Relaxed structures from a DFT study of Mo on Rh's site at the 1/2⟨110⟩ edge dislocation in Rh (Fm-3m)

They can include metastable forms and reference structures, such as a clean host or a free molecule. Learned potentials proposed many of the starting structures, and made any amorphous part.

The defect in the dipole's cell (MoRh743), relaxed in PBEsol with the first 504 atoms held:
744
Lattice="41.6992 0 0 0.0692 26.1953 2.3156 0 0 9.2623" pbc="T T T"
Rh 36.153 1.019 0.745
Rh 14 1.176 0.719
Rh 38.925 1.153 0.724
Rh 0.006 1.285 0.7
Rh 11.214 1.309 0.691
Rh 2.791 1.379 0.671
Rh 5.601 1.407 0.656
Rh 8.422 1.389 0.664
Rh 22.491 7.32 0.716
Rh 25.157 7.276 0.715
Rh 27.825 7.275 0.715
Rh 30.493 7.317 0.715
Rh 19.832 7.403 0.717
Rh 33.156 7.396 0.716
Rh 17.188 7.516 0.725
Rh 35.806 7.503 0.72
Rh 38.43 7.634 0.739
Rh 27.861 0.737 0.801
Rh 30.628 0.792 0.788
Rh 33.389 0.894 0.767
Rh 14.578 7.658 0.751
Rh 12.017 7.824 0.811
Rh 41.007 7.792 0.788
Rh 1.848 7.905 0.868
Rh 4.384 7.889 0.949
Rh 9.481 7.899 0.9
Rh 6.939 7.875 0.963
Rh 7.033 3.547 1.344
Rh 12.718 3.399 1.441
Rh 1.308 3.503 1.411
Rh 9.903 3.521 1.391
Rh 4.162 3.551 1.354
Rh 23.738 2.932 1.529
Rh 26.478 2.904 1.532
Rh 29.216 2.93 1.529
Rh 20.998 3.008 1.517
Rh 31.953 3.004 1.519
Rh 18.252 3.119 1.499
Rh 34.696 3.109 1.502
Rh 37.447 3.234 1.481
Rh 15.493 3.253 1.474
Rh 40.213 3.371 1.452
Rh 29.138 9.481 1.477
Rh 31.776 9.541 1.483
Rh 34.407 9.638 1.492
Rh 37.022 9.764 1.509
Rh 13.395 9.936 1.548
Rh 39.62 9.91 1.537
Rh 34.248 16.243 1.51
Rh 36.844 16.389 1.54
Rh 0.509 10.043 1.577
Rh 3.093 10.103 1.615
Rh 5.663 10.103 1.632
Rh 8.229 10.099 1.623
Rh 10.809 10.058 1.59
Rh 39.457 16.518 1.558
Rh 0.388 16.619 1.567
Rh 3.026 16.684 1.574
Rh 5.665 16.708 1.577
Rh 8.304 16.691 1.575
Rh 5.607 5.671 1.94
Rh 2.731 5.662 2.002
Rh 8.459 5.662 1.965
Rh 11.401 5.601 2.108
Rh 16.992 5.339 2.244
Rh 35.967 5.327 2.25
Rh 14.24 5.472 2.208
Rh 38.702 5.452 2.223
Rh 41.498 5.583 2.156
Rh 30.432 11.698 2.241
Rh 7.062 25.436 2.25
Rh 22.426 5.138 2.272
Rh 25.132 5.09 2.277
Rh 27.836 5.09 2.277
Rh 30.541 5.136 2.273
Rh 19.714 5.225 2.262
Rh 33.25 5.219 2.264
Rh 33.052 11.78 2.257
Rh 35.662 11.901 2.276
Rh 38.263 12.043 2.299
Rh 12.157 12.201 2.336
Rh 40.862 12.181 2.328
Rh 32.866 18.359 2.256
Rh 35.438 18.519 2.309
Rh 38.056 18.652 2.33
Rh 1.667 18.846 2.336
Rh 40.704 18.763 2.335
Rh 4.334 18.893 2.336
Rh 7.002 18.897 2.336
Rh 9.669 18.858 2.336
Rh 34.92 25 2.33
Rh 37.693 25.135 2.309
Rh 12.598 25.284 2.283
Rh 40.458 25.262 2.287
Rh 1.52 25.368 2.266
Rh 4.286 25.429 2.251
Rh 9.834 25.385 2.261
Rh 1.765 12.274 2.36
Rh 4.365 12.309 2.383
Rh 6.959 12.308 2.386
Rh 9.555 12.281 2.368
Rh 32.139 24.871 2.355
Rh 15.391 1.105 3.046
Rh 37.538 1.086 3.05
Rh 12.607 1.247 3.021
Rh 40.314 1.221 3.028
Rh 1.398 1.339 3
Rh 4.191 1.401 2.976
Rh 7.014 1.404 2.972
Rh 9.82 1.358 2.991
Rh 23.824 7.293 3.031
Rh 26.491 7.27 3.03
Rh 29.16 7.291 3.031
Rh 21.16 7.357 3.032
Rh 31.826 7.352 3.031
Rh 34.484 7.447 3.033
Rh 18.507 7.456 3.035
Rh 15.878 7.583 3.05
Rh 37.122 7.566 3.042
Rh 31.704 13.924 3.019
Rh 34.305 14.039 3.05
Rh 29.246 0.758 3.112
Rh 32.009 0.839 3.093
Rh 34.77 0.955 3.071
Rh 13.291 7.742 3.093
Rh 39.725 7.71 3.074
Rh 0.58 7.864 3.14
Rh 36.904 14.182 3.078
Rh 39.507 14.319 3.099
Rh 0.423 14.427 3.116
Rh 10.9 14.44 3.12
Rh 3.044 14.491 3.131
Rh 5.663 14.512 3.139
Rh 8.281 14.496 3.134
Rh 36.52 20.767 3.131
Rh 39.245 20.887 3.111
Rh 0.26 20.987 3.099
Rh 2.967 21.057 3.092
Rh 5.671 21.086 3.089
Rh 8.376 21.067 3.091
Rh 3.115 7.908 3.229
Rh 10.748 7.88 3.169
Rh 33.753 20.635 3.176
Rh 5.66 7.875 3.282
Rh 8.213 7.888 3.255
Rh 2.727 3.541 3.696
Rh 5.598 3.55 3.658
Rh 8.47 3.543 3.677
Rh 11.318 3.47 3.736
Rh 25.108 2.911 3.847
Rh 27.847 2.91 3.847
Rh 22.369 2.965 3.84
Rh 30.584 2.962 3.841
Rh 19.627 3.06 3.824
Rh 33.324 3.054 3.827
Rh 16.875 3.184 3.803
Rh 36.07 3.17 3.808
Rh 14.108 3.325 3.774
Rh 38.828 3.302 3.783
Rh 41.604 3.441 3.75
Rh 27.818 9.467 3.79
Rh 30.457 9.506 3.795
Rh 33.093 9.586 3.803
Rh 35.717 9.698 3.815
Rh 38.323 9.835 3.837
Rh 14.689 9.859 3.846
Rh 32.954 16.171 3.806
Rh 35.545 16.317 3.842
Rh 1.567 23.199 3.843
Rh 9.782 23.215 3.841
Rh 4.304 23.256 3.836
Rh 7.043 23.263 3.835
Rh 12.102 10.006 3.884
Rh 40.914 9.983 3.872
Rh 1.802 10.084 3.913
Rh 4.38 10.106 3.942
Rh 6.945 10.101 3.946
Rh 9.517 10.087 3.924
Rh 38.149 16.457 3.866
Rh 40.77 16.573 3.879
Rh 1.706 16.656 3.886
Rh 4.346 16.701 3.892
Rh 6.985 16.704 3.892
Rh 9.623 16.667 3.887
Rh 32.239 22.713 3.938
Rh 35.018 22.852 3.903
Rh 37.778 22.985 3.877
Rh 40.526 23.104 3.858
Rh 9.921 5.642 4.338
Rh 4.181 5.672 4.271
Rh 7.027 5.668 4.258
Rh 1.252 5.631 4.398
Rh 15.623 5.404 4.545
Rh 12.839 5.542 4.488
Rh 40.089 5.519 4.515
Rh 23.779 5.109 4.591
Rh 26.484 5.084 4.593
Rh 29.188 5.107 4.591
Rh 21.071 5.178 4.583
Rh 31.895 5.173 4.585
Rh 18.355 5.279 4.57
Rh 34.607 5.27 4.573
Rh 37.33 5.388 4.554
Rh 31.743 11.733 4.564
Rh 34.359 11.836 4.581
Rh 36.964 11.971 4.602
Rh 39.562 12.115 4.629
Rh 34.145 18.441 4.602
Rh 36.742 18.589 4.638
Rh 39.378 18.711 4.65
Rh 36.308 25.068 4.635
Rh 39.076 25.2 4.614
Rh 0.14 25.319 4.592
Rh 11.216 25.34 4.587
Rh 2.901 25.405 4.573
Rh 5.673 25.44 4.565
Rh 8.449 25.417 4.569
Rh 0.464 12.235 4.659
Rh 10.856 12.248 4.668
Rh 3.066 12.298 4.689
Rh 5.662 12.311 4.703
Rh 8.256 12.3 4.695
Rh 0.334 18.808 4.651
Rh 3 18.874 4.652
Rh 5.669 18.9 4.652
Rh 8.336 18.883 4.652
Rh 30.748 24.82 4.686
Rh 33.53 24.933 4.658
Rh 0.006 1.285 5.331
Rh 11.214 1.309 5.322
Rh 2.791 1.379 5.302
Rh 5.601 1.407 5.287
Rh 8.422 1.389 5.295
Rh 22.491 7.32 5.347
Rh 25.157 7.276 5.346
Rh 27.825 7.275 5.346
Rh 30.493 7.317 5.347
Rh 19.832 7.403 5.348
Rh 33.156 7.396 5.347
Rh 27.861 0.737 5.432
Rh 30.628 0.792 5.419
Rh 33.389 0.894 5.398
Rh 36.153 1.019 5.376
Rh 14 1.176 5.35
Rh 38.925 1.153 5.355
Rh 17.188 7.516 5.356
Rh 35.806 7.503 5.351
Rh 38.43 7.634 5.37
Rh 14.578 7.658 5.382
Rh 12.017 7.824 5.443
Rh 41.007 7.792 5.419
Rh 33.005 13.975 5.351
Rh 35.604 14.11 5.38
Rh 38.204 14.253 5.405
Rh 40.813 14.378 5.423
Rh 1.733 14.465 5.44
Rh 9.59 14.474 5.443
Rh 37.885 20.829 5.435
Rh 40.603 20.94 5.42
Rh 1.614 21.026 5.41
Rh 9.729 21.04 5.409
Rh 4.32 21.077 5.406
Rh 7.023 21.083 5.405
Rh 1.848 7.905 5.5
Rh 9.481 7.899 5.531
Rh 4.354 14.506 5.452
Rh 6.972 14.509 5.454
Rh 32.336 20.574 5.542
Rh 35.145 20.702 5.464
Rh 4.384 7.889 5.58
Rh 6.939 7.875 5.594
Rh 1.308 3.503 6.042
Rh 7.033 3.547 5.975
Rh 9.903 3.521 6.022
Rh 4.162 3.551 5.985
Rh 20.998 3.008 6.148
Rh 18.252 3.119 6.13
Rh 34.696 3.109 6.133
Rh 37.447 3.234 6.112
Rh 15.493 3.252 6.105
Rh 12.718 3.399 6.072
Rh 40.213 3.371 6.083
Rh 29.138 9.481 6.108
Rh 31.776 9.541 6.114
Rh 34.407 9.638 6.123
Rh 37.022 9.764 6.14
Rh 34.248 16.243 6.141
Rh 5.673 23.266 6.15
Rh 23.738 2.932 6.16
Rh 26.478 2.904 6.163
Rh 29.216 2.93 6.161
Rh 31.953 3.004 6.15
Rh 13.395 9.936 6.179
Rh 39.62 9.91 6.169
Rh 0.509 10.043 6.208
Rh 3.093 10.103 6.246
Rh 10.809 10.058 6.221
Rh 36.844 16.389 6.171
Rh 39.457 16.518 6.189
Rh 0.388 16.619 6.198
Rh 3.026 16.684 6.205
Rh 5.665 16.708 6.208
Rh 8.304 16.691 6.206
Rh 33.633 22.782 6.235
Rh 36.4 22.92 6.205
Rh 39.153 23.047 6.183
Rh 0.198 23.155 6.166
Rh 2.935 23.233 6.154
Rh 8.413 23.245 6.153
Rh 11.152 23.174 6.163
Rh 5.663 10.103 6.263
Rh 8.229 10.099 6.254
Rh 2.731 5.662 6.633
Rh 5.607 5.671 6.571
Rh 8.459 5.662 6.597
Rh 11.401 5.601 6.739
Rh 14.24 5.472 6.839
Rh 41.498 5.583 6.787
Rh 22.426 5.138 6.903
Rh 25.132 5.09 6.908
Rh 27.836 5.09 6.908
Rh 30.541 5.136 6.904
Rh 19.714 5.225 6.893
Rh 33.25 5.219 6.895
Rh 16.992 5.339 6.875
Rh 35.967 5.327 6.881
Rh 38.702 5.452 6.854
Rh 30.432 11.698 6.872
Rh 33.052 11.78 6.888
Rh 35.662 11.901 6.907
Rh 38.263 12.043 6.93
Rh 32.866 18.359 6.887
Rh 35.438 18.519 6.94
Rh 37.693 25.135 6.94
Rh 12.598 25.284 6.914
Rh 40.458 25.262 6.919
Rh 1.52 25.368 6.897
Rh 4.286 25.429 6.883
Rh 7.062 25.436 6.881
Rh 9.834 25.385 6.892
Rh 12.157 12.201 6.967
Rh 40.862 12.181 6.959
Rh 1.765 12.274 6.991
Rh 4.365 12.309 7.014
Rh 6.959 12.308 7.017
Rh 9.555 12.281 6.999
Rh 38.056 18.652 6.961
Rh 1.667 18.846 6.967
Rh 40.704 18.763 6.967
Rh 4.334 18.893 6.967
Rh 7.002 18.897 6.967
Rh 9.669 18.858 6.967
Rh 32.139 24.871 6.986
Rh 34.92 25 6.961
Rh 1.398 1.339 7.631
Rh 4.191 1.401 7.607
Rh 7.014 1.404 7.603
Rh 9.82 1.358 7.622
Rh 31.704 13.924 7.65
Rh 29.246 0.758 7.742
Rh 32.009 0.839 7.724
Rh 34.77 0.955 7.702
Rh 15.391 1.105 7.677
Rh 37.538 1.086 7.681
Rh 12.607 1.247 7.652
Rh 40.314 1.221 7.659
Rh 23.824 7.293 7.662
Rh 26.491 7.27 7.661
Rh 29.16 7.291 7.662
Rh 21.16 7.357 7.663
Rh 31.826 7.352 7.662
Rh 34.484 7.447 7.663
Rh 18.507 7.456 7.666
Rh 15.878 7.583 7.681
Rh 37.122 7.566 7.673
Rh 13.291 7.742 7.723
Rh 39.725 7.71 7.705
Rh 34.305 14.039 7.682
Rh 36.904 14.182 7.709
Rh 39.507 14.319 7.73
Rh 0.423 14.427 7.747
Rh 39.245 20.887 7.742
Rh 0.26 20.987 7.73
Rh 2.967 21.057 7.723
Rh 5.671 21.086 7.721
Rh 8.376 21.067 7.722
Rh 0.58 7.864 7.771
Rh 10.748 7.88 7.8
Rh 10.9 14.44 7.751
Rh 3.044 14.491 7.762
Rh 5.663 14.512 7.77
Rh 8.281 14.496 7.765
Rh 33.753 20.635 7.808
Rh 36.52 20.767 7.763
Rh 3.115 7.909 7.86
Rh 5.66 7.875 7.913
Rh 8.213 7.888 7.885
Rh 2.727 3.541 8.327
Rh 5.598 3.55 8.288
Rh 8.47 3.543 8.308
Rh 16.874 3.183 8.434
Rh 36.07 3.17 8.439
Rh 14.108 3.325 8.405
Rh 38.828 3.302 8.414
Rh 41.604 3.441 8.381
Rh 11.318 3.469 8.366
Rh 27.818 9.467 8.421
Rh 30.457 9.506 8.426
Rh 33.093 9.586 8.434
Rh 35.717 9.698 8.446
Rh 32.954 16.171 8.437
Rh 25.108 2.911 8.478
Rh 27.847 2.91 8.478
Rh 22.369 2.965 8.471
Rh 30.584 2.962 8.472
Rh 19.627 3.06 8.455
Rh 33.324 3.054 8.457
Rh 38.323 9.835 8.468
Rh 14.689 9.859 8.477
Rh 12.102 10.006 8.515
Rh 40.914 9.983 8.503
Rh 1.802 10.084 8.544
Rh 35.545 16.317 8.473
Rh 38.149 16.457 8.497
Rh 40.77 16.573 8.51
Rh 1.706 16.656 8.517
Rh 4.346 16.701 8.523
Rh 6.985 16.704 8.523
Rh 9.623 16.667 8.518
Rh 35.018 22.852 8.534
Rh 37.778 22.985 8.508
Rh 40.526 23.104 8.489
Rh 1.567 23.199 8.474
Rh 9.782 23.215 8.472
Rh 4.304 23.256 8.467
Rh 7.043 23.263 8.466
Rh 4.38 10.106 8.573
Rh 6.945 10.101 8.577
Rh 9.517 10.087 8.555
Rh 32.239 22.713 8.569
Rh 4.181 5.672 8.902
Rh 7.027 5.668 8.889
Rh 1.251 5.631 9.029
Rh 9.921 5.642 8.969
Rh 12.839 5.542 9.119
Rh 40.089 5.519 9.145
Rh 23.779 5.109 9.221
Rh 26.484 5.084 9.224
Rh 29.188 5.107 9.222
Rh 21.071 5.178 9.214
Rh 31.895 5.173 9.216
Rh 18.355 5.279 9.201
Rh 34.607 5.27 9.204
Rh 15.623 5.404 9.176
Rh 37.33 5.388 9.185
Rh 31.743 11.733 9.195
Rh 34.359 11.836 9.212
Rh 36.964 11.971 9.233
Rh 34.145 18.441 9.233
Rh 39.076 25.2 9.245
Rh 0.14 25.319 9.223
Rh 11.216 25.34 9.218
Rh 2.901 25.405 9.204
Rh 5.673 25.44 9.196
Rh 8.449 25.417 9.2
Rh 39.562 12.115 9.259
Rh 0.464 12.235 9.29
Rh 10.856 12.248 9.299
Rh 3.066 12.298 9.32
Rh 5.662 12.311 9.334
Rh 8.256 12.3 9.326
Rh 36.742 18.589 9.269
Rh 39.378 18.711 9.28
Rh 0.334 18.808 9.282
Rh 3 18.874 9.282
Rh 5.669 18.9 9.283
Rh 8.336 18.883 9.282
Rh 30.748 24.82 9.317
Rh 33.53 24.933 9.288
Rh 36.308 25.068 9.266
Rh 33.005 13.975 9.982
Rh 35.604 14.11 10.011
Rh 38.204 14.253 10.035
Rh 1.614 21.026 10.041
Rh 9.729 21.04 10.04
Rh 4.32 21.078 10.036
Rh 7.023 21.083 10.036
Rh 40.813 14.378 10.054
Rh 1.733 14.465 10.071
Rh 4.354 14.506 10.083
Rh 6.972 14.509 10.085
Rh 9.59 14.474 10.074
Rh 35.145 20.702 10.095
Rh 37.885 20.829 10.066
Rh 40.603 20.94 10.051
Rh 32.336 20.574 10.173
Rh 36.4 22.92 10.836
Rh 39.153 23.047 10.813
Rh 0.198 23.155 10.796
Rh 2.935 23.233 10.785
Rh 8.413 23.245 10.784
Rh 11.152 23.174 10.794
Rh 5.673 23.266 10.781
Rh 33.633 22.782 10.866
Rh 16.782 1.032 0.742
Rh 25.085 0.739 0.802
Rh 22.314 0.794 0.79
Rh 19.549 0.902 0.766
Rh 23.942 16.076 1.428
Rh 29.079 16.066 1.431
Rh 21.224 9.548 1.484
Rh 23.86 9.483 1.477
Rh 26.498 9.463 1.474
Rh 18.597 9.648 1.495
Rh 15.987 9.782 1.515
Rh 21.362 16.146 1.45
Rh 31.661 16.115 1.469
Rh 18.771 16.25 1.509
Rh 16.179 16.407 1.536
Rh 13.567 16.535 1.557
Rh 10.94 16.633 1.568
Rh 22.695 18.274 2.149
Rh 25.238 18.3 2.088
Rh 27.793 18.286 2.096
Rh 22.576 11.703 2.24
Rh 25.194 11.665 2.228
Rh 27.812 11.662 2.229
Rh 30.33 18.261 2.171
Rh 19.958 11.787 2.257
Rh 17.351 11.915 2.278
Rh 14.754 12.064 2.304
Rh 20.152 18.359 2.251
Rh 17.587 18.532 2.305
Rh 14.971 18.67 2.331
Rh 12.327 18.78 2.335
Rh 18.146 25.012 2.33
Rh 15.366 25.154 2.306
Rh 23.726 24.79 2.386
Rh 26.544 24.767 2.398
Rh 29.354 24.785 2.383
Rh 20.934 24.875 2.357
Rh 21.311 13.918 3.027
Rh 23.911 13.878 2.988
Rh 26.506 13.861 2.977
Rh 29.102 13.869 2.989
Rh 18.713 14.051 3.048
Rh 26.474 0.731 3.118
Rh 20.932 0.844 3.094
Rh 23.699 0.762 3.112
Rh 18.166 0.965 3.07
Rh 16.116 14.199 3.077
Rh 13.514 14.338 3.101
Rh 16.528 20.783 3.137
Rh 13.798 20.906 3.112
Rh 11.083 21.004 3.098
Rh 19.309 20.642 3.188
Rh 22.213 20.537 3.329
Rh 30.871 20.53 3.307
Rh 25.118 20.506 3.421
Rh 27.957 20.499 3.417
Rh 25.227 16.072 3.733
Rh 27.793 16.066 3.736
Rh 22.541 9.51 3.796
Rh 25.179 9.468 3.789
Rh 19.908 9.592 3.804
Rh 17.29 9.711 3.819
Rh 22.651 16.092 3.759
Rh 30.369 16.08 3.764
Rh 20.067 16.179 3.803
Rh 17.478 16.331 3.839
Rh 14.876 16.473 3.865
Rh 12.255 16.589 3.879
Rh 20.823 22.716 3.939
Rh 18.038 22.864 3.906
Rh 15.274 23.004 3.877
Rh 12.523 23.125 3.856
Rh 23.67 22.634 3.999
Rh 26.541 22.624 4.028
Rh 29.409 22.626 3.994
Rh 23.973 18.284 4.428
Rh 26.517 18.298 4.396
Rh 29.064 18.266 4.442
Rh 23.886 11.679 4.549
Rh 26.503 11.659 4.542
Rh 29.122 11.675 4.549
Rh 21.424 18.301 4.521
Rh 31.597 18.293 4.532
Rh 21.266 11.738 4.566
Rh 18.652 11.846 4.582
Rh 16.05 11.988 4.605
Rh 13.455 12.138 4.635
Rh 18.864 18.448 4.602
Rh 16.282 18.604 4.637
Rh 13.651 18.729 4.648
Rh 16.754 25.084 4.635
Rh 13.981 25.222 4.611
Rh 10.999 18.823 4.651
Rh 22.326 24.824 4.688
Rh 25.129 24.771 4.71
Rh 27.953 24.768 4.709
Rh 19.539 24.94 4.659
Rh 22.611 13.897 5.321
Rh 25.211 13.865 5.294
Rh 27.804 13.861 5.296
Rh 30.403 13.889 5.318
Rh 25.085 0.74 5.433
Rh 22.314 0.796 5.42
Rh 19.55 0.901 5.397
Rh 16.78 1.034 5.373
Rh 20.009 13.983 5.354
Rh 17.412 14.123 5.379
Rh 14.815 14.271 5.405
Rh 12.207 14.395 5.426
Rh 15.158 20.847 5.438
Rh 12.439 20.959 5.419
Rh 17.907 20.716 5.472
Rh 20.739 20.581 5.562
Rh 23.671 20.509 5.708
Rh 26.532 20.501 5.743
Rh 29.397 20.505 5.697
Rh 26.509 16.07 6.049
Rh 21.224 9.548 6.114
Rh 23.86 9.483 6.108
Rh 26.498 9.465 6.105
Rh 18.597 9.646 6.126
Rh 15.988 9.786 6.147
Rh 21.361 16.122 6.09
Rh 23.943 16.071 6.06
Rh 29.079 16.066 6.062
Rh 31.661 16.115 6.1
Rh 18.772 16.248 6.141
Rh 16.18 16.405 6.17
Rh 13.568 16.535 6.188
Rh 10.94 16.633 6.198
Rh 19.433 22.787 6.24
Rh 16.654 22.935 6.207
Rh 13.897 23.067 6.181
Rh 25.099 22.626 6.335
Rh 27.974 22.621 6.333
Rh 22.236 22.671 6.276
Rh 30.833 22.655 6.278
Rh 25.234 18.294 6.719
Rh 27.793 18.287 6.725
Rh 22.694 18.262 6.787
Rh 30.33 18.262 6.801
Rh 22.575 11.703 6.873
Rh 25.195 11.664 6.86
Rh 27.813 11.662 6.86
Rh 19.959 11.786 6.889
Rh 17.349 11.911 6.908
Rh 14.752 12.064 6.935
Rh 20.163 18.359 6.889
Rh 17.589 18.531 6.938
Rh 15.367 25.154 6.938
Rh 14.972 18.669 6.958
Rh 12.328 18.78 6.965
Rh 23.724 24.79 7.018
Rh 26.54 24.765 7.027
Rh 29.354 24.785 7.015
Rh 20.933 24.876 6.99
Rh 18.147 25.011 6.961
Rh 23.918 13.86 7.616
Rh 26.508 13.86 7.608
Rh 29.103 13.869 7.62
Rh 26.474 0.732 7.749
Rh 20.932 0.843 7.725
Rh 23.698 0.761 7.744
Rh 18.166 0.965 7.7
Rh 21.311 13.94 7.651
Rh 18.702 14.025 7.675
Rh 16.114 14.199 7.709
Rh 13.513 14.337 7.732
Rh 13.798 20.906 7.743
Rh 11.083 21.004 7.729
Rh 19.298 20.647 7.814
Rh 16.528 20.782 7.768
Rh 30.875 20.53 7.936
Rh 22.241 20.521 7.968
Rh 27.954 20.5 8.047
Rh 25.116 20.506 8.052
Rh 22.541 9.512 8.427
Rh 25.179 9.468 8.421
Rh 19.909 9.594 8.436
Rh 22.646 16.106 8.394
Rh 25.225 16.072 8.364
Rh 27.793 16.065 8.367
Rh 30.369 16.08 8.395
Rh 20.072 16.195 8.437
Rh 17.29 9.71 8.451
Rh 17.478 16.328 8.47
Rh 14.875 16.473 8.495
Rh 12.255 16.588 8.509
Rh 18.042 22.863 8.538
Rh 15.274 23.004 8.509
Rh 12.523 23.124 8.487
Rh 23.672 22.639 8.637
Rh 29.41 22.625 8.625
Rh 20.832 22.71 8.575
Rh 26.538 22.625 8.656
Rh 26.524 18.299 9.028
Rh 23.949 18.288 9.066
Rh 29.061 18.266 9.073
Rh 21.266 11.747 9.196
Rh 23.885 11.679 9.181
Rh 26.503 11.659 9.174
Rh 29.122 11.675 9.181
Rh 18.653 11.845 9.216
Rh 16.051 11.988 9.237
Mo 21.411 18.321 9.154
Rh 31.594 18.293 9.162
Rh 18.889 18.448 9.235
Rh 13.982 25.222 9.241
Rh 13.455 12.137 9.267
Rh 16.271 18.604 9.268
Rh 13.653 18.728 9.28
Rh 11.003 18.823 9.282
Rh 22.327 24.824 9.32
Rh 25.132 24.774 9.342
Rh 27.953 24.768 9.339
Rh 19.542 24.939 9.288
Rh 16.756 25.084 9.264
Rh 22.612 13.901 9.949
Rh 25.209 13.867 9.925
Rh 27.803 13.861 9.927
Rh 30.403 13.889 9.949
Rh 20.012 13.99 9.98
Rh 17.416 14.125 10.009
Rh 14.816 14.272 10.037
Rh 12.208 14.394 10.057
Rh 17.903 20.717 10.104
Rh 15.16 20.849 10.069
Rh 12.44 20.959 10.05
Rh 20.759 20.569 10.204
Rh 23.684 20.524 10.344
Rh 29.401 20.505 10.325
Rh 26.536 20.501 10.373
Rh 26.51 16.072 10.677
Rh 16.653 22.936 10.837
Rh 13.896 23.067 10.813
Rh 22.241 22.664 10.917
Rh 30.833 22.656 10.91
Rh 19.414 22.802 10.87
Rh 25.113 22.63 10.97
Rh 27.975 22.62 10.963
